Relaxed point defects in TaNFCl (C2/m)

Each is one defect in a periodic cell, named by the atoms that it adds and removes. Nearby atoms may have rearranged, and its site needn't be the most stable one. Unless it was free, the lattice is the bulk crystal's, which may come from another functional.

One F vacancy (Cl12F11N12Ta12, charge -1), loosely relaxed in r2SCAN+rVV10:
47
Lattice="1.9877 5.9402 7.5689 -1.9877 5.9402 -7.5689 -10.2459 0 0.0005" pbc="T T T"
N -5.564 5.943 -7.409
Ta -10.445 5.94 -6.956
Cl -4.893 4.031 -4.716
Cl -10.232 5.937 -4.697
Cl -4.891 7.853 -4.716
Cl -2.173 3.916 -2.775
Cl -7.257 5.941 -2.843
Cl -2.171 7.971 -2.774
F -4.707 2.017 -1.178
F -4.697 5.942 -1.185
F -4.707 9.867 -1.178
F -9.818 3.91 -1.102
F -9.818 7.967 -1.102
Ta -6.674 2.024 -0.627
Ta -6.709 5.941 -0.622
Ta -6.674 9.857 -0.629
Ta -1.686 3.952 -0.535
Ta -1.685 7.934 -0.534
N -1.652 1.891 -0.267
N -6.831 3.964 -0.276
N -1.576 5.943 -0.316
N -6.83 7.919 -0.276
N -1.651 9.996 -0.265
N -8.514 5.941 0.214
N -8.466 9.912 0.25
N -8.465 1.969 0.254
N -3.518 3.934 0.292
N -3.518 7.952 0.293
Ta -3.418 5.943 0.545
Ta -3.44 1.98 0.634
Ta -8.632 3.959 0.575
Ta -8.632 7.922 0.574
Ta -3.44 9.907 0.635
F -5.529 1.998 1.121
F -5.543 5.942 1.074
F -5.529 9.89 1.12
F -0.401 3.924 1.165
F -0.4 7.965 1.166
Cl -8.095 3.974 2.798
Cl -3.002 5.943 2.793
Cl -8.095 7.91 2.797
Cl -0.296 5.941 4.507
Cl -5.272 3.979 4.734
Cl -5.275 7.902 4.736
Ta 0.105 5.942 6.726
F -8.035 5.943 6.911
N -4.763 5.941 7.343

One Cl vacancy (Cl11F12N12Ta12, charge -1), loosely relaxed in r2SCAN+rVV10:
47
Lattice="1.9877 5.9402 7.5689 -1.9877 5.9402 -7.5689 -10.2459 0 0.0005" pbc="T T T"
N -5.426 5.941 -7.446
Ta -10.538 5.941 -7.115
F -2.39 5.942 -6.553
Cl -9.928 5.942 -4.901
Cl -5.071 4.114 -4.8
Cl -5.072 7.77 -4.8
Cl -2.192 4.058 -2.778
Cl -2.192 7.826 -2.778
F -4.689 2.062 -1.175
F -4.689 9.816 -1.174
F -9.865 4.086 -1.14
F -9.865 7.794 -1.139
Ta -6.814 2.044 -0.686
F -4.784 5.941 -0.735
Ta -6.814 9.839 -0.686
Ta -1.593 3.954 -0.581
Ta -1.592 7.93 -0.58
N -6.912 4.082 -0.496
N -6.912 7.8 -0.497
N -1.743 1.98 -0.305
N -1.743 9.904 -0.305
N -1.645 5.942 -0.125
N -8.607 1.971 0.107
N -8.607 9.911 0.107
Ta -6.699 5.941 0.176
N -3.363 3.977 0.335
N -3.363 7.906 0.335
Ta -3.535 1.968 0.534
Ta -3.535 9.915 0.534
Ta -8.594 3.944 0.619
N -8.671 5.941 0.577
Ta -8.594 7.939 0.62
Ta -3.345 5.941 0.77
F -5.6 2.029 1.032
F -5.6 9.859 1.032
F -0.415 3.844 1.142
F -0.415 8.042 1.142
F -5.475 5.944 1.692
Cl -7.983 3.681 2.805
Cl -7.982 8.202 2.806
Cl -2.789 5.941 2.963
Cl -5.265 3.898 4.63
Cl -5.264 7.985 4.629
Cl -0.061 5.943 4.662
F -7.881 5.939 6.307
Ta 0.382 5.942 6.892
N -4.851 5.941 7.004

One Cl vacancy (Cl11F12N12Ta12, charge +2, atomic moments summing to 0.8 μB), loosely relaxed in r2SCAN+rVV10:
47
Lattice="1.9877 5.9402 7.5689 -1.9877 5.9402 -7.5689 -10.2459 0 0.0005" pbc="T T T"
N -5.42 5.941 -7.433
Ta -10.643 5.941 -7.042
F -2.384 5.943 -6.535
Cl -9.989 5.942 -4.882
Cl -5.009 4.069 -4.785
Cl -5.009 7.815 -4.786
Cl -2.206 4.041 -2.84
Cl -2.206 7.843 -2.839
F -4.728 2.053 -1.194
F -4.728 9.827 -1.194
F -9.826 4.094 -1.061
F -9.826 7.785 -1.059
F -4.758 5.942 -0.892
Ta -6.729 1.991 -0.73
Ta -1.647 3.952 -0.667
Ta -1.647 7.932 -0.666
Ta -6.728 9.891 -0.73
N -7.029 4.066 -0.496
N -7.029 7.817 -0.496
N -1.734 1.984 -0.32
N -1.734 9.9 -0.32
N -1.651 5.942 -0.188
Ta -6.639 5.941 -0.098
N -8.431 1.99 0.296
N -3.371 3.974 0.286
N -3.371 7.909 0.288
N -8.431 9.892 0.297
Ta -3.502 1.974 0.579
Ta -3.502 9.909 0.58
Ta -8.708 3.93 0.702
Ta -3.336 5.942 0.733
Ta -8.708 7.952 0.703
N -8.373 5.941 0.817
F -5.582 2.04 1.012
F -5.582 9.848 1.012
F -0.415 3.891 1.159
F -0.415 7.997 1.16
F -5.513 5.942 1.474
Cl -8.04 3.656 2.834
Cl -8.039 8.226 2.835
Cl -2.831 5.941 2.924
Cl -0.081 5.943 4.634
Cl -5.311 3.882 4.667
Cl -5.311 8.001 4.667
F -7.834 5.939 6.376
Ta 0.334 5.942 6.846
N -4.931 5.941 7.03

One N vacancy (Cl12F12N11Ta12, charge +3), loosely relaxed in r2SCAN+rVV10:
47
Lattice="1.9877 5.9402 7.5689 -1.9877 5.9402 -7.5689 -10.2459 0 0.0005" pbc="T T T"
Ta -10.515 5.944 -6.779
F -2.298 5.939 -6.648
Cl -4.945 4.244 -4.805
Cl -4.949 7.615 -4.82
Cl -9.97 5.943 -4.616
Cl -2.224 3.833 -2.806
Cl -7.276 5.944 -2.802
Cl -2.225 8.058 -2.807
F -9.875 3.886 -1.153
F -9.877 8.001 -1.153
F -4.71 1.803 -1.046
F -4.696 5.941 -1.003
F -4.706 10.091 -1.033
Ta -6.807 1.969 -0.652
Ta -1.561 4.024 -0.681
Ta -1.564 7.888 -0.68
Ta -6.803 9.918 -0.65
Ta -6.787 5.943 -0.625
N -2.036 1.691 -0.365
N -1.803 5.95 -0.433
N -2.033 10.175 -0.355
N -6.848 3.957 -0.225
N -6.846 7.93 -0.223
N -8.531 1.964 0.298
N -8.553 5.943 0.276
N -8.529 9.923 0.298
N -3.253 3.981 0.442
N -3.263 7.906 0.443
Ta -3.602 2.166 0.649
Ta -8.592 3.952 0.688
Ta -8.593 7.933 0.689
Ta -3.604 9.72 0.665
Ta -3.559 5.943 0.754
F -0.448 3.869 1.064
F -0.448 8.021 1.066
F -5.549 1.945 1.156
F -5.492 5.944 1.22
F -5.551 9.946 1.164
Cl -8.046 3.944 2.86
Cl -2.93 5.946 2.891
Cl -8.053 7.94 2.861
Cl -0.076 5.926 4.506
Cl -5.292 3.928 4.726
Cl -5.303 7.956 4.726
F -7.702 5.942 6.183
Ta 0.683 5.936 6.611
N -4.86 5.944 7.332

One N vacancy (Cl12F12N11Ta12, charge -3), loosely relaxed in r2SCAN+rVV10:
47
Lattice="1.9877 5.9402 7.5689 -1.9877 5.9402 -7.5689 -10.2459 0 0.0005" pbc="T T T"
Ta -10.606 5.942 -6.995
F -2.391 5.943 -6.458
Cl -5.021 4.242 -4.802
Cl -10.08 5.942 -4.755
Cl -5.021 7.645 -4.803
Cl -2.241 3.944 -2.756
Cl -2.241 7.94 -2.756
Cl -7.281 5.941 -2.717
F -9.838 3.97 -1.159
F -9.837 7.912 -1.158
F -4.656 1.822 -1.14
F -4.638 5.94 -1.123
F -4.656 10.059 -1.14
Ta -6.834 1.981 -0.637
Ta -6.834 9.904 -0.637
Ta -1.635 3.929 -0.529
Ta -6.797 5.943 -0.451
Ta -1.635 7.957 -0.528
N -6.692 7.967 -0.252
N -1.678 1.929 -0.238
N -6.693 3.918 -0.25
N -1.569 5.943 -0.21
N -1.679 9.957 -0.238
N -8.643 1.959 0.161
N -8.643 9.925 0.161
N -8.677 5.942 0.317
Ta -3.527 2.003 0.541
N -3.4 3.909 0.459
Ta -8.565 3.968 0.55
Ta -3.405 5.943 0.475
Ta -8.564 7.917 0.549
N -3.4 7.977 0.459
Ta -3.527 9.883 0.541
F -5.53 1.852 1.104
F -5.53 10.037 1.104
F -0.384 3.877 1.166
F -5.537 5.944 1.164
F -0.384 8.01 1.166
Cl -8.076 3.897 2.804
Cl -2.943 5.943 2.772
Cl -8.076 7.988 2.803
Cl -5.252 3.921 4.677
Cl -0.305 5.943 4.728
Cl -5.252 7.966 4.676
F -7.855 5.941 6.363
Ta 0.343 5.943 6.907
N -4.814 5.943 7.295

One N vacancy (Cl12F12N11Ta12, charge +1), loosely relaxed in r2SCAN+rVV10:
47
Lattice="1.9877 5.9402 7.5689 -1.9877 5.9402 -7.5689 -10.2459 0 0.0005" pbc="T T T"
Ta -10.608 5.938 -6.898
F -2.411 5.955 -6.528
Cl -4.926 4.24 -4.845
Cl -4.93 7.666 -4.833
Cl -10.056 5.939 -4.71
Cl -2.21 3.994 -2.799
Cl -7.214 5.939 -2.754
Cl -2.207 7.89 -2.804
F -4.701 1.788 -1.106
F -9.833 4.001 -1.103
F -4.659 5.946 -1.06
F -9.829 7.872 -1.104
F -4.698 10.108 -1.11
Ta -6.795 1.97 -0.637
Ta -1.597 3.908 -0.622
Ta -1.594 7.987 -0.628
Ta -6.792 9.905 -0.632
Ta -6.707 5.937 -0.545
N -1.83 9.96 -0.452
N -1.848 1.929 -0.442
N -1.785 5.942 -0.322
N -6.823 3.94 -0.197
N -6.822 7.937 -0.195
N -8.549 1.975 0.247
N -8.499 5.938 0.304
N -8.546 9.901 0.252
N -3.351 3.919 0.402
N -3.347 7.98 0.392
Ta -3.545 2.02 0.583
Ta -3.536 9.886 0.572
Ta -8.607 3.959 0.656
Ta -3.431 5.953 0.653
Ta -8.606 7.915 0.656
F -5.525 1.88 1.116
F -0.432 3.883 1.117
F -0.432 8.005 1.114
F -5.518 10 1.112
F -5.505 5.939 1.166
Cl -2.89 5.955 2.846
Cl -8.126 3.933 2.866
Cl -8.127 7.94 2.867
Cl -5.272 3.899 4.726
Cl -0.265 5.948 4.669
Cl -5.274 7.975 4.722
F -7.801 5.927 6.395
Ta 0.455 5.947 6.79
N -4.894 5.939 7.309

One N vacancy (Cl12F12N11Ta12, charge +2, atomic moments summing to 0.5 μB), loosely relaxed in r2SCAN+rVV10:
47
Lattice="1.9877 5.9402 7.5689 -1.9877 5.9402 -7.5689 -10.2459 0 0.0005" pbc="T T T"
Ta -10.569 5.94 -6.857
F -2.391 5.944 -6.571
Cl -4.913 4.257 -4.854
Cl -4.914 7.644 -4.846
Cl -10.005 5.938 -4.686
Cl -2.204 3.991 -2.805
Cl -7.217 5.939 -2.762
Cl -2.202 7.893 -2.809
F -4.694 1.754 -1.083
F -9.857 3.966 -1.118
F -9.856 7.91 -1.12
F -4.693 10.137 -1.085
F -4.664 5.944 -1.031
Ta -6.803 1.971 -0.641
Ta -1.585 3.94 -0.644
Ta -6.728 5.939 -0.561
Ta -1.585 7.951 -0.647
Ta -6.804 9.909 -0.641
N -1.9 1.897 -0.437
N -1.896 9.99 -0.444
N -1.797 5.943 -0.329
N -6.835 3.944 -0.202
N -6.836 7.937 -0.203
N -8.551 1.969 0.256
N -8.518 5.94 0.302
N -8.552 9.911 0.255
N -3.344 3.938 0.42
N -3.342 7.954 0.417
Ta -3.566 2.088 0.6
Ta -3.565 9.804 0.595
Ta -8.606 3.958 0.671
Ta -3.473 5.947 0.702
Ta -8.606 7.921 0.67
F -5.532 1.908 1.126
F -0.443 3.876 1.1
F -0.443 8.016 1.098
F -5.531 9.973 1.123
F -5.501 5.942 1.184
Cl -8.108 3.924 2.867
Cl -2.901 5.95 2.875
Cl -8.109 7.957 2.866
Cl -0.175 5.947 4.624
Cl -5.274 3.904 4.723
Cl -5.277 7.977 4.724
F -7.795 5.938 6.325
Ta 0.541 5.945 6.737
N -4.886 5.941 7.32

One Ta vacancy (Cl12F12N12Ta11, charge -5), loosely relaxed in r2SCAN+rVV10:
47
Lattice="1.9877 5.9402 7.5689 -1.9877 5.9402 -7.5689 -10.2459 0 0.0005" pbc="T T T"
N -5.394 5.938 -7.287
Ta -10.534 5.94 -6.998
F -2.454 5.941 -6.443
Cl -4.886 3.913 -4.756
Cl -4.888 7.963 -4.755
Cl -10.18 5.942 -4.75
Cl -7.249 5.936 -3.334
Cl -2.173 3.955 -2.777
Cl -2.175 7.924 -2.776
F -9.888 3.932 -1.159
F -4.589 5.935 -1.152
F -9.888 7.946 -1.157
F -4.66 1.938 -1.126
F -4.66 9.933 -1.126
Ta -6.784 2.062 -0.597
Ta -6.785 9.813 -0.594
Ta -1.614 4.006 -0.531
Ta -1.612 7.871 -0.531
N -1.733 1.972 -0.24
N -6.809 3.906 -0.188
N -1.743 5.939 -0.234
N -6.805 7.97 -0.183
N -1.733 9.906 -0.241
N -8.584 1.969 0.173
N -8.585 9.912 0.177
N -3.423 3.948 0.274
N -3.422 7.927 0.275
N -8.829 5.941 0.356
Ta -8.528 4.1 0.536
Ta -3.745 5.938 0.538
Ta -8.524 7.781 0.539
Ta -3.507 1.982 0.626
Ta -3.507 9.893 0.626
F -5.506 1.969 1.152
F -0.48 3.888 1.151
F -0.479 7.995 1.152
F -5.504 9.914 1.152
F -5.382 5.938 1.495
Cl -2.77 5.936 2.731
Cl -8.107 3.912 2.833
Cl -8.109 7.965 2.838
Cl -5.229 3.982 4.705
Cl -5.227 7.895 4.703
Cl -0.182 5.938 4.763
F -7.893 5.938 6.394
Ta 0.364 5.939 6.993
N -4.818 5.938 7.382

One Ta vacancy (Cl12F12N12Ta11, charge -4, atomic moments summing to 0.7 μB), loosely relaxed in r2SCAN+rVV10:
47
Lattice="1.9877 5.9402 7.5689 -1.9877 5.9402 -7.5689 -10.2459 0 0.0005" pbc="T T T"
N -5.393 5.939 -7.304
Ta -10.504 5.938 -6.982
F -2.401 5.94 -6.424
Cl -4.97 3.966 -4.741
Cl -10.029 5.939 -4.733
Cl -4.971 7.91 -4.74
Cl -7.4 5.933 -2.858
Cl -2.163 3.932 -2.789
Cl -2.163 7.947 -2.789
F -9.882 3.918 -1.16
F -4.6 5.938 -1.154
F -9.881 7.956 -1.159
F -4.669 1.942 -1.139
F -4.669 9.931 -1.139
Ta -6.783 2.059 -0.629
Ta -6.783 9.818 -0.629
Ta -1.615 4.008 -0.544
Ta -1.615 7.87 -0.543
N -6.853 3.935 -0.275
N -1.738 5.939 -0.254
N -6.852 7.943 -0.272
N -1.721 1.971 -0.217
N -1.72 9.908 -0.217
N -8.563 1.961 0.184
N -8.563 9.915 0.184
N -3.423 3.949 0.261
N -3.423 7.929 0.262
N -8.841 5.938 0.37
Ta -8.539 4.08 0.534
Ta -3.741 5.939 0.537
Ta -8.539 7.798 0.536
Ta -3.506 1.983 0.602
Ta -3.505 9.894 0.602
F -5.53 1.99 1.126
F -0.468 3.901 1.143
F -0.468 7.98 1.143
F -5.53 9.892 1.125
F -5.396 5.939 1.46
Cl -2.778 5.939 2.723
Cl -8.056 3.898 2.806
Cl -8.058 7.98 2.808
Cl -5.247 4.007 4.687
Cl -5.247 7.869 4.687
Cl -0.133 5.94 4.774
F -7.864 5.938 6.42
Ta 0.389 5.939 7.007
N -4.81 5.939 7.341

One interstitial F atom (Cl12F13N12Ta12, charge +1), loosely relaxed in r2SCAN+rVV10:
49
Lattice="1.9877 5.9402 7.5689 -1.9877 5.9402 -7.5689 -10.2459 0 0.0005" pbc="T T T"
N -5.235 5.916 -7.153
Ta -10.531 5.882 -6.952
F -2.319 5.719 -6.462
Cl -4.888 3.801 -4.747
Cl -10.058 5.86 -4.741
Cl -5.488 7.883 -4.443
Cl -7.293 5.68 -2.869
Cl -2.243 7.879 -2.906
Cl -2.165 3.674 -2.755
F -9.847 7.87 -1.227
F -9.792 3.87 -1.143
F -4.648 5.805 -1.13
F -4.65 9.93 -1.12
F -4.586 1.918 -0.983
Ta -6.719 5.869 -0.701
Ta -1.627 7.867 -0.729
Ta -6.717 9.857 -0.692
Ta -6.683 1.922 -0.64
Ta -1.552 4.014 -0.614
N -6.807 7.864 -0.384
N -1.726 5.907 -0.338
N -1.722 9.824 -0.324
N -6.763 3.897 -0.242
N -1.48 1.926 -0.07
N -8.458 1.923 0.243
N -8.477 5.88 0.169
N -3.369 7.866 0.244
N -8.473 9.847 0.188
N -3.25 3.874 0.399
Ta -8.592 7.862 0.52
Ta -8.546 3.903 0.606
Ta -3.504 5.898 0.64
Ta -3.5 9.833 0.652
Ta -3.518 1.927 0.851
F -0.381 7.86 1.016
F -0.334 4.081 1.097
F -5.493 5.913 1.103
F -5.489 9.813 1.115
F -5.499 1.927 1.173
F -1.411 1.925 1.426
Cl -8.045 7.851 2.716
Cl -8.071 3.937 2.818
Cl -2.908 5.977 2.813
Cl -5.318 4.114 4.715
Cl -5.197 7.856 4.729
Cl -0.186 6.106 4.823
F -7.805 5.908 6.434
Ta 0.436 5.775 6.962
N -4.773 5.89 7.337

One interstitial F atom (Cl12F13N12Ta12, charge -1), loosely relaxed in r2SCAN+rVV10:
49
Lattice="1.9877 5.9402 7.5689 -1.9877 5.9402 -7.5689 -10.2459 0 0.0005" pbc="T T T"
Ta -10.607 6 -6.981
F -2.391 5.841 -6.481
F -6.512 6.579 -5.447
Cl -4.94 3.874 -4.799
Cl -10.102 5.958 -4.765
Cl -2.26 3.798 -2.789
Cl -7.333 6.087 -2.846
Cl -2.069 7.76 -2.831
F -9.917 3.96 -1.158
F -4.755 5.858 -1.155
F -4.729 9.803 -1.182
F -4.748 1.85 -1.076
F -9.841 7.945 -1.129
Ta -6.753 2.047 -0.671
Ta -6.796 6 -0.662
Ta -1.736 3.772 -0.565
Ta -1.649 7.794 -0.604
Ta -6.744 9.955 -0.631
N -6.942 4.02 -0.411
N -1.712 9.81 -0.289
N -1.79 1.866 -0.165
N -1.776 5.824 -0.248
N -6.855 7.967 -0.245
N -3.403 11.77 0.084
N -8.544 2.014 0.205
N -8.568 5.993 0.22
N -3.433 7.841 0.207
N -8.54 9.945 0.199
N -3.475 3.842 0.315
Ta -8.683 4.014 0.528
Ta -3.544 5.81 0.591
Ta -8.635 7.987 0.596
Ta -3.484 9.816 0.558
Ta -3.629 1.77 0.846
F -5.637 2.383 1.055
F -0.428 3.911 1.115
F -5.599 5.933 1.091
F -0.426 7.833 1.127
F -5.538 9.922 1.087
Cl -8.082 3.995 2.73
Cl -2.514 2.342 2.79
Cl -3.023 5.926 2.805
Cl -8.112 8.007 2.812
Cl -5.282 4.008 4.721
Cl -0.101 5.908 4.67
Cl -5.279 7.916 4.682
F -7.81 5.987 6.404
Ta 0.356 5.881 6.909
N -4.837 5.989 7.328

One interstitial Cl atom (Cl13F12N12Ta12, charge -1), loosely relaxed in r2SCAN+rVV10:
49
Lattice="1.9877 5.9402 7.5689 -1.9877 5.9402 -7.5689 -10.2459 0 0.0005" pbc="T T T"
Ta -10.648 5.943 -6.927
F -2.44 5.941 -6.487
Cl -6.002 5.939 -5.176
Cl -10.217 5.945 -4.695
Cl -2.165 3.893 -2.841
Cl -2.161 7.989 -2.839
Cl -7.676 5.946 -2.684
F -4.849 5.938 -1.179
F -4.76 1.995 -1.082
F -9.867 3.941 -1.104
F -9.865 7.94 -1.102
F -4.761 9.88 -1.082
Ta -6.76 1.985 -0.567
Ta -1.708 3.928 -0.609
Ta -6.873 5.943 -0.581
Ta -1.707 7.949 -0.609
Ta -6.761 9.9 -0.565
N -1.815 5.94 -0.349
N -1.739 1.957 -0.218
N -6.924 3.965 -0.244
N -6.924 7.918 -0.241
N -1.738 9.923 -0.216
N -3.464 3.924 0.213
N -3.463 7.955 0.212
N -8.568 1.972 0.271
N -8.603 5.941 0.349
N -8.567 9.911 0.275
Ta -3.58 5.938 0.518
Ta -8.693 3.94 0.642
Ta -8.692 7.943 0.645
Ta -3.494 1.887 0.712
Ta -3.494 9.99 0.71
F -0.473 4.021 1.133
F -5.603 5.942 1.117
F -0.474 7.861 1.134
F -5.562 2.125 1.155
F -5.562 9.758 1.155
Cl -3.037 5.941 2.721
Cl -2.725 2.642 2.778
Cl -8.106 3.889 2.841
Cl -8.108 7.993 2.845
Cl -2.73 9.243 2.776
Cl -0.013 5.938 4.576
Cl -5.306 4.022 4.792
Cl -5.304 7.86 4.789
F -7.781 5.94 6.415
Ta 0.353 5.938 6.831
N -4.847 5.942 7.427
N -1.443 5.939 7.432

One interstitial N atom (Cl12F12N13Ta12, charge +1), loosely relaxed in r2SCAN+rVV10:
49
Lattice="1.9877 5.9402 7.5689 -1.9877 5.9402 -7.5689 -10.2459 0 0.0005" pbc="T T T"
N -5.316 5.88 -7.218
Ta -10.626 6.009 -6.779
F -2.394 6.027 -6.351
Cl -4.932 7.999 -4.774
Cl -10.069 6.466 -4.607
Cl -4.773 3.934 -4.543
Cl -2.016 3.923 -2.918
Cl -7.263 6.089 -2.85
Cl -2.211 8.029 -2.784
F -4.556 9.887 -1.346
F -9.817 3.943 -1.166
F -4.702 6.069 -1.156
F -4.7 1.797 -1.149
F -9.835 7.781 -1.055
Ta -6.387 9.885 -0.839
Ta -6.717 1.965 -0.664
Ta -1.644 3.938 -0.691
Ta -6.721 5.94 -0.664
Ta -1.582 7.911 -0.627
N -6.844 3.946 -0.496
N -1.729 1.962 -0.297
N -1.734 5.917 -0.313
N -7 8.104 -0.294
N -1.596 9.879 -0.158
N -3.435 3.938 0.157
N -8.413 1.972 0.286
N -8.417 5.915 0.287
N -3.332 7.936 0.339
N -9.098 9.883 0.459
Ta -3.475 1.947 0.598
Ta -8.638 3.945 0.552
Ta -3.475 5.93 0.591
Ta -8.646 7.816 0.794
Ta -3.29 9.877 0.848
F -5.324 9.875 1.008
F -5.551 1.929 1.066
F -0.393 3.945 1.055
F -5.55 5.967 1.063
F -0.41 7.79 1.214
N -8.288 9.881 1.399
Cl -8.099 3.945 2.739
Cl -2.936 5.824 2.786
Cl -8.087 7.364 2.963
Cl -5.258 3.942 4.651
Cl -5.271 7.741 4.721
Cl -0.219 5.803 4.794
F -7.843 6.041 6.517
Ta 0.41 5.911 6.953
N -5.009 5.718 7.279

One interstitial N atom (Cl12F12N13Ta12, charge +3), loosely relaxed in r2SCAN+rVV10:
49
Lattice="1.9877 5.9402 7.5689 -1.9877 5.9402 -7.5689 -10.2459 0 0.0005" pbc="T T T"
Ta -10.477 5.911 -6.724
F -2.259 6.046 -6.676
N -6.297 5.7 -5.951
N -6.909 6.265 -5.2
Cl -10.023 5.921 -4.54
Cl -2.047 3.748 -3.039
Cl -2.067 8.133 -3.009
Cl -7.474 5.591 -2.74
F -9.785 3.794 -1.259
F -9.758 7.992 -1.282
F -4.761 5.958 -1.202
F -4.687 10.161 -1.045
F -4.628 1.578 -0.939
Ta -1.475 3.872 -0.9
Ta -1.453 7.711 -0.904
N -1.717 5.868 -0.677
Ta -6.746 1.951 -0.571
Ta -6.825 5.896 -0.636
Ta -6.754 9.905 -0.63
N -1.9 1.85 -0.421
N -6.916 7.903 -0.375
N -2.03 10.424 -0.365
N -6.862 3.938 -0.217
N -3.275 4.025 0.11
N -3.178 7.895 0.065
N -8.494 1.936 0.324
N -8.572 5.913 0.284
N -8.507 9.921 0.31
Ta -3.526 5.98 0.465
Ta -3.5 2.281 0.614
Ta -8.596 7.922 0.63
Ta -3.486 9.698 0.576
Ta -8.594 3.928 0.712
F -0.434 3.929 0.941
F -0.446 7.982 0.902
F -5.472 2.301 1.144
F -5.436 5.987 1.07
F -5.498 9.554 1.086
Cl -2.844 5.979 2.59
Cl -2.74 2.318 2.743
Cl -2.745 9.524 2.712
Cl -7.926 7.901 2.773
Cl -8.006 3.975 2.868
Cl -0.024 6.072 4.454
Cl -5.231 4.097 4.745
Cl -5.183 7.855 4.795
F -7.608 5.9 6.159
Ta 0.776 6.047 6.543
N -4.773 5.924 7.5

One interstitial N atom (Cl12F12N13Ta12, charge +2, atomic moments summing to 0.8 μB), loosely relaxed in r2SCAN+rVV10:
49
Lattice="1.9877 5.9402 7.5689 -1.9877 5.9402 -7.5689 -10.2459 0 0.0005" pbc="T T T"
N -5.312 5.889 -7.193
Ta -10.622 6.146 -6.767
F -2.369 6.103 -6.318
Cl -4.909 8.056 -4.809
Cl -9.96 6.632 -4.653
Cl -4.846 3.941 -4.493
Cl -2.061 3.941 -2.989
Cl -7.203 6.181 -2.922
Cl -2.177 8.073 -2.75
F -9.855 3.942 -1.252
F -4.517 9.878 -1.268
F -4.709 1.73 -1.199
F -4.71 6.146 -1.2
F -9.804 7.941 -0.988
Ta -6.689 1.991 -0.761
Ta -1.695 3.941 -0.768
Ta -6.691 5.904 -0.759
Ta -6.37 9.881 -0.807
N -6.861 3.945 -0.613
Ta -1.579 7.923 -0.589
N -1.74 1.965 -0.338
N -1.74 5.917 -0.338
N -7.047 8.154 -0.212
N -7.047 11.605 -0.213
N -1.585 9.881 -0.07
N -8.434 1.996 0.147
N -3.468 3.941 0.083
N -8.437 5.889 0.151
N -3.325 7.932 0.374
Ta -8.698 3.942 0.456
Ta -3.477 1.953 0.582
Ta -3.477 5.929 0.581
Ta -8.637 7.678 0.807
N -9.086 9.882 0.853
Ta -3.302 9.881 0.887
F -5.572 1.978 0.993
F -0.399 3.938 0.992
F -5.572 5.913 0.994
F -5.343 9.884 1.054
F -0.383 7.721 1.254
N -8.492 9.881 1.878
Cl -8.089 3.943 2.618
Cl -2.921 5.767 2.758
Cl -7.975 7.194 2.921
Cl -5.213 7.646 4.646
Cl -5.203 3.94 4.671
Cl -0.192 5.749 4.82
F -7.815 5.88 6.579
Ta 0.409 5.899 6.98

One interstitial Ta atom (Cl12F12N12Ta13, charge +5), loosely relaxed in r2SCAN+rVV10:
49
Lattice="1.9877 5.9402 7.5689 -1.9877 5.9402 -7.5689 -10.2459 0 0.0005" pbc="T T T"
N -8.602 5.938 -7.528
Ta -10.707 5.94 -7.003
N -5.701 5.94 -6.692
F -2.294 5.941 -6.24
Ta -7.517 5.941 -5.93
Cl -9.911 5.94 -4.782
Cl -7.021 5.942 -3.303
Cl -2.082 3.712 -2.867
Cl -2.086 8.175 -2.865
F -9.862 3.874 -1.264
F -4.674 5.938 -1.298
F -9.863 8.001 -1.268
Ta -6.773 2.033 -0.959
Ta -6.777 9.849 -0.964
Ta -6.667 5.941 -0.912
F -4.798 1.935 -0.734
N -6.854 3.925 -0.665
Ta -1.615 3.977 -0.704
Ta -1.616 7.906 -0.708
N -6.856 7.956 -0.669
F -4.803 9.941 -0.732
N -1.807 5.942 -0.459
N -1.791 1.948 -0.042
N -8.407 5.94 0.017
N -1.792 9.934 -0.043
N -8.421 1.911 0.096
N -8.425 9.969 0.091
N -3.418 3.986 0.224
N -3.418 7.896 0.223
Ta -8.612 3.975 0.411
Ta -8.614 7.906 0.408
Ta -3.54 5.941 0.575
Ta -3.406 2.217 0.933
F -5.62 5.944 0.871
Ta -3.406 9.666 0.933
F -0.336 4.035 0.977
F -0.336 7.851 0.975
F -5.481 1.96 1.757
F -5.478 9.924 1.766
Cl -8.023 3.999 2.57
Cl -8.022 7.885 2.567
Cl -2.948 5.942 2.733
Cl -2.762 2.475 3.058
Cl -2.757 9.406 3.058
Cl -5.409 4.217 4.502
Cl -5.409 7.668 4.505
Cl -0.562 5.942 5.084
F -8.097 5.943 6.539
Ta 0.229 5.941 7.157

One interstitial Ta atom (Cl12F12N12Ta13, charge +4, atomic moments summing to 0.8 μB), loosely relaxed in r2SCAN+rVV10:
49
Lattice="1.9877 5.9402 7.5689 -1.9877 5.9402 -7.5689 -10.2459 0 0.0005" pbc="T T T"
N -8.595 5.94 -7.562
Ta -10.725 5.941 -7.032
N -5.615 5.94 -6.755
F -2.278 5.942 -6.199
Ta -7.519 5.942 -5.957
Cl -9.882 5.941 -4.813
Cl -7.043 5.941 -3.299
Cl -2.107 3.742 -2.851
Cl -2.109 8.142 -2.851
F -9.853 3.914 -1.26
F -4.658 5.939 -1.3
F -9.854 7.966 -1.261
Ta -6.769 2.033 -0.952
Ta -6.771 9.849 -0.955
Ta -6.641 5.941 -0.901
F -4.781 1.92 -0.786
F -4.783 9.957 -0.785
N -6.843 3.926 -0.677
Ta -1.633 3.953 -0.683
Ta -1.634 7.929 -0.684
N -6.844 7.956 -0.679
N -1.761 5.941 -0.362
N -1.739 1.996 -0.032
N -8.386 5.941 0.025
N -1.739 9.886 -0.032
N -8.416 1.919 0.097
N -8.418 9.963 0.095
N -3.441 3.987 0.217
N -3.441 7.895 0.218
Ta -8.61 3.981 0.404
Ta -8.611 7.901 0.404
Ta -3.501 5.941 0.587
Ta -3.424 2.181 0.897
F -5.625 5.943 0.871
Ta -3.424 9.701 0.897
F -0.306 4.035 0.997
F -0.307 7.85 0.998
F -5.546 2.004 1.692
F -5.545 9.88 1.694
Cl -8.008 4.008 2.555
Cl -8.007 7.876 2.555
Cl -2.955 5.941 2.76
Cl -2.82 2.409 3.043
Cl -2.818 9.472 3.042
Cl -5.417 4.22 4.516
Cl -5.416 7.663 4.518
Cl -0.582 5.94 5.156
F -8.095 5.941 6.583
Ta 0.146 5.941 7.251
